Relaxed structures from a DFT study of rutile TiO2 with 2 Al for Ti and 1 O vacancy in 16 formula units; lowest arrangement found, (110) film at -2% biaxial strain

They can include metastable forms, forms that only their symmetry keeps from distorting, and reference structures, such as a clean host or a free molecule. Many lattices were held, and may come from another functional. Learned potentials proposed many of the starting structures, and made any amorphous part.

A crystal, started in the rutile structure (Al2Ti14O31), relaxed in PBEsol while clamped as a (110) film:
{"group": "Fmm2", "cell": {"a": 11.497, "b": 12.571, "c": 13.307}, "sites": [["Al", "8d", 0.1221, 0, 0.7529], ["O", "4a", 0, 0, 0.1511], ["O", "4a", 0, 0, 0.6621], ["O", "4a", 0, 0, 0.8477], ["O", "8b", 0.25, 0.25, 0.0994], ["O", "8b", 0.25, 0.25, 0.4037], ["O", "8c", 0, 0.2458, 0.9043], ["O", "8c", 0, 0.2494, 0.5995], ["O", "8d", 0.2363, 0, 0.6443], ["O", "8d", 0.2499, 0, 0.3395], ["O", "16e", 0.1189, 0.0971, 0.4921], ["O", "16e", 0.1231, 0.1483, 0.2536], ["O", "16e", 0.1256, 0.1499, 0.7516], ["O", "16e", 0.128, 0.0969, 0.9991], ["Ti", "4a", 0, 0, 0.5299], ["Ti", "4a", 0, 0, 0.9847], ["Ti", "8b", 0.25, 0.25, 0.262], ["Ti", "8c", 0, 0.2456, 0.7626], ["Ti", "8d", 0.1415, 0, 0.2206], ["Ti", "8d", 0.2449, 0, 0.4763], ["Ti", "16e", 0.1248, 0.2487, 0.0075]]}

A crystal, started in the rutile structure (Al2Ti14O31), relaxed in r2SCAN+rVV10 while clamped as a (110) film:
{"group": "Fmm2", "cell": {"a": 11.528, "b": 12.542, "c": 13.244}, "sites": [["Al", "8d", 0.1217, 0, 0.7529], ["O", "4a", 0, 0, 0.1512], ["O", "4a", 0, 0, 0.6623], ["O", "4a", 0, 0, 0.8477], ["O", "8b", 0.25, 0.25, 0.1001], ["O", "8b", 0.25, 0.25, 0.4038], ["O", "8c", 0, 0.2449, 0.9043], ["O", "8c", 0, 0.249, 0.6], ["O", "8d", 0.2359, 0, 0.6445], ["O", "8d", 0.2488, 0, 0.8396], ["O", "16e", 0.1188, 0.0972, 0.4915], ["O", "16e", 0.123, 0.1482, 0.2542], ["O", "16e", 0.1257, 0.1495, 0.7516], ["O", "16e", 0.1279, 0.097, 0.9998], ["Ti", "4a", 0, 0, 0.5295], ["Ti", "4a", 0, 0, 0.9853], ["Ti", "8b", 0.25, 0.25, 0.2605], ["Ti", "8c", 0, 0.245, 0.7611], ["Ti", "8d", 0.1416, 0, 0.2208], ["Ti", "8d", 0.2451, 0, 0.4769], ["Ti", "16e", 0.1248, 0.2488, 0.0069]]}

A crystal, started in the rutile structure (Al2Ti14O31), relaxed in LDA while clamped as a (110) film:
{"group": "Fmm2", "cell": {"a": 11.416, "b": 12.458, "c": 13.132}, "sites": [["Al", "8d", 0.1218, 0, 0.7532], ["O", "4a", 0, 0, 0.151], ["O", "4a", 0, 0, 0.662], ["O", "4a", 0, 0, 0.8484], ["O", "8b", 0.25, 0.25, 0.101], ["O", "8b", 0.25, 0.25, 0.404], ["O", "8c", 0, 0.2452, 0.9046], ["O", "8c", 0, 0.2491, 0.6009], ["O", "8d", 0.2355, 0, 0.6433], ["O", "8d", 0.2499, 0, 0.3396], ["O", "16e", 0.1187, 0.0974, 0.4915], ["O", "16e", 0.123, 0.148, 0.2541], ["O", "16e", 0.1257, 0.1495, 0.7518], ["O", "16e", 0.1281, 0.0971, 0.0001], ["Ti", "4a", 0, 0, 0.5289], ["Ti", "4a", 0, 0, 0.9865], ["Ti", "8b", 0.25, 0.25, 0.2593], ["Ti", "8c", 0, 0.2455, 0.76], ["Ti", "8d", 0.1419, 0, 0.2208], ["Ti", "8d", 0.2451, 0, 0.4777], ["Ti", "16e", 0.1249, 0.2489, 0.0065]]}
